Relaxed surfaces of BaNiO3 (P63/mmc)

Miller indices refer to the conventional cell with roughly a = 5.6 Å, c = 4.8 Å. A slab's termination, or an adsorbate's site, needn't be the most stable one. Unless it was free, the lattice is the bulk crystal's, which may come from another functional.

A (30-31) slab (28 Ba, 28 Ni and 84 O atoms), relaxed in r2SCAN:
140
Lattice="11.2995 0 0 2.8249 15.1495 0 0 0 26.6047" pbc="T T F"
O 3.415 10.618 8.235
O 1.188 1.024 8.344
O 10.065 1.038 8.331
Ni 2.839 12.184 8.265
O 11.287 3.537 8.43
Ba 8.443 3.635 8.447
Ba 2.828 3.681 8.458
O 4.4 1.39 8.562
O 6.846 1.382 8.563
O 5.634 3.879 8.562
O 12.921 13.413 8.588
Ni 2.803 14.837 8.577
O 8.443 10.63 8.821
O 3.991 13.424 8.757
Ni 8.442 15.112 8.948
Ba 10.698 11.565 9.04
Ba 6.081 11.471 9.074
O 7.168 13.919 9.206
O 9.721 13.915 9.217
Ni 11.278 1.967 9.358
Ni 5.627 2.326 9.542
O 1.268 5.591 9.829
O 10.054 5.619 9.836
Ba 8.501 8.312 9.801
Ba 2.903 8.434 9.839
O 11.344 8.182 9.88
O 4.397 6.014 9.964
O 6.904 5.979 9.961
O 5.687 8.553 10.026
Ni 11.296 4.266 10.128
Ni 5.639 4.642 10.25
O 11.268 0.251 10.29
O 1.233 2.867 10.442
O 10.036 2.886 10.443
Ba 8.472 0.454 10.544
Ba 2.791 0.488 10.554
O 5.622 0.721 10.57
O 4.372 3.292 10.596
O 6.887 3.282 10.595
Ni 11.328 6.567 10.832
Ni 5.666 6.93 10.976
O 12.577 10.253 11.32
O 10.099 10.234 11.36
O 4.43 10.587 11.474
O 6.904 10.614 11.534
O 11.324 12.738 11.48
Ba 2.83 12.897 11.453
Ba 8.438 13.067 11.469
Ni 11.345 8.861 11.605
O 5.626 13.077 11.634
Ni 5.673 9.215 11.761
O 11.309 4.989 11.87
O 10.1 7.502 11.907
O 12.587 7.489 11.89
O 5.648 5.357 11.998
O 4.42 7.863 12.037
O 6.915 7.851 12.053
Ba 2.828 5.144 12.184
Ba 8.47 5.106 12.161
Ni 11.337 11.121 12.429
Ni 5.64 11.468 12.588
Ba 11.285 2.386 12.933
O 10.086 14.751 12.939
Ba 5.618 2.4 12.973
O 12.572 14.765 12.95
O 8.472 2.124 13.082
O 4.373 15.113 13.091
O 6.856 15.12 13.095
O 2.776 2.472 13.239
Ni 11.328 13.393 13.229
O 11.348 9.517 13.365
Ni 5.621 13.745 13.375
O 5.652 9.865 13.523
O 10.093 12.019 13.509
O 12.576 12.026 13.514
Ba 8.507 9.589 13.631
Ba 2.84 9.603 13.672
O 4.377 12.374 13.655
O 6.863 12.388 13.665
Ni 8.484 0.521 14.016
Ni 2.787 0.868 14.176
Ba 11.296 6.845 14.421
Ba 5.654 6.883 14.444
O 7.209 4.138 14.552
O 9.705 4.126 14.568
O 8.476 6.632 14.607
O 1.537 4.5 14.715
O 4.025 4.487 14.698
O 2.816 7 14.735
Ni 8.451 2.774 14.844
Ni 2.779 3.128 15
O 11.323 14.062 14.971
O 7.22 1.375 15.071
O 9.694 1.402 15.13
Ba 8.511 14.072 15.136
O 5.626 14.4 15.124
O 4.025 1.755 15.245
Ba 2.82 14.241 15.151
O 1.548 1.736 15.285
Ni 8.458 5.059 15.628
Ni 2.797 5.422 15.773
O 7.238 8.707 16.01
O 9.752 8.697 16.009
O 8.502 11.268 16.035
Ba 5.652 11.535 16.06
Ba 11.333 11.501 16.051
O 4.089 9.103 16.162
O 12.891 9.122 16.163
O 2.856 11.738 16.315
Ni 8.486 7.347 16.355
Ni 2.828 7.723 16.477
O 8.438 3.436 16.578
O 7.22 6.01 16.644
O 9.728 5.975 16.641
O 2.78 3.807 16.725
Ba 11.222 3.555 16.765
Ba 5.624 3.677 16.804
O 1.557 6.398 16.776
O 4.07 6.37 16.769
Ni 8.498 9.663 17.063
Ni 2.846 10.022 17.247
O 7.228 13.224 17.388
O 9.781 13.22 17.399
Ba 8.044 0.518 17.531
Ba 3.426 0.424 17.564
Ni 8.508 12.027 17.657
O 5.682 1.359 17.784
O 12.958 13.715 17.848
O 8.49 8.11 18.042
O 7.278 10.607 18.041
O 9.724 10.599 18.042
Ni 2.846 12.302 18.028
O 4.029 13.726 18.016
Ba 11.296 8.308 18.147
Ba 5.681 8.354 18.158
O 2.837 8.452 18.175
O 4.06 10.951 18.274
O 12.936 10.965 18.261
Ni 2.811 14.955 18.339
O 10.71 1.371 18.37

A (20-21) slab (20 Ba, 20 Ni and 60 O atoms), relaxed in r2SCAN:
100
Lattice="11.1033 0 0 -2.8748 10.9277 0 0 0 26.6884" pbc="T T F"
O 3.811 10.353 7.978
Ni 5.461 10.234 8.201
O 5.306 4.314 8.547
O 6.906 9.36 8.691
O 9.177 0.721 8.835
O 0.763 1.445 8.801
O -1.486 10.043 8.78
Ba 6.711 2.242 8.87
Ba 5.611 6.731 8.903
Ni 7.985 10.86 8.853
O 0.24 4.645 9.036
O -0.373 6.993 9.028
Ba 2.916 3.692 9.11
O 3.509 0.92 9.244
Ba 1.549 9.198 9.157
Ni 9.629 5.44 9.254
O 8.774 3.893 9.389
O 8.121 6.366 9.363
O 2.395 6.473 9.379
Ni 1.852 0.478 9.926
Ni 0.731 6.035 10.118
O 0.094 0.004 10.623
Ba -0.452 2.781 10.905
O -0.915 5.596 10.946
Ba -1.877 8.271 10.884
O 5.603 0.186 10.967
Ni 3.927 1.021 11.049
O 4.968 2.569 11
O 2.258 1.865 11.145
O 3.885 8.144 11.087
O 0.02 10.384 11.12
O 4.513 5.749 11.162
Ni 2.828 6.593 11.187
O 1.817 5.034 11.312
O 1.183 7.457 11.289
Ba 5.72 10.276 11.433
O 7.657 1.995 11.459
Ba 7.302 4.83 11.468
O 6.543 7.586 11.594
Ni 5.989 1.555 12.18
Ni 4.876 7.147 12.32
O 4.32 1.117 12.885
O 3.213 6.711 13.026
Ba 3.639 3.878 13.111
Ba 2.228 9.344 13.138
O 9.732 1.242 13.176
O 9.105 3.643 13.167
Ni 8.067 2.097 13.276
O 8.617 6.848 13.315
O 7.987 9.256 13.319
O 7.033 0.537 13.369
O 6.403 2.945 13.373
Ni 6.952 7.697 13.412
O 5.914 6.15 13.521
O 5.287 8.551 13.513
Ba 1.689 0.449 13.551
Ba 0.277 5.916 13.577
O 0.703 3.082 13.662
O -0.404 8.677 13.804
Ni 10.143 2.646 14.369
Ni -2.072 8.238 14.509
O 8.477 2.208 15.094
Ba 7.717 4.964 15.221
O 7.363 7.799 15.229
Ba 6.425 10.444 15.256
O 2.734 2.336 15.399
O 2.099 4.759 15.377
Ni 1.088 3.2 15.502
O -0.597 4.044 15.527
O 1.658 7.928 15.544
O 0.031 1.649 15.601
Ni -0.01 8.772 15.639
O 1.022 10.336 15.569
O 4.831 4.197 15.743
O -1.052 7.224 15.688
O -1.686 9.607 15.721
Ba 5.793 1.523 15.805
Ba 4.369 7.013 15.783
O 3.822 9.789 16.065
Ni 3.185 3.759 16.571
Ni 2.064 9.315 16.762
O 1.521 3.32 17.309
O 6.899 3.428 17.326
O 6.246 5.9 17.3
Ni 5.391 4.354 17.435
O 0.408 8.873 17.444
Ba 2.367 0.595 17.532
Ba 1.001 6.101 17.578
O 4.289 2.801 17.661
O 3.676 5.148 17.652
Ba 9.408 3.062 17.786
Ba 8.308 7.551 17.818
Ni 4.16 9.861 17.835
O 3.153 8.349 17.888
O 5.843 9.072 17.853
O 2.527 10.678 17.909
O 8.113 0.434 17.997
O -1.39 5.479 18.141
Ni 6.684 10.487 18.487
O 8.333 10.367 18.71
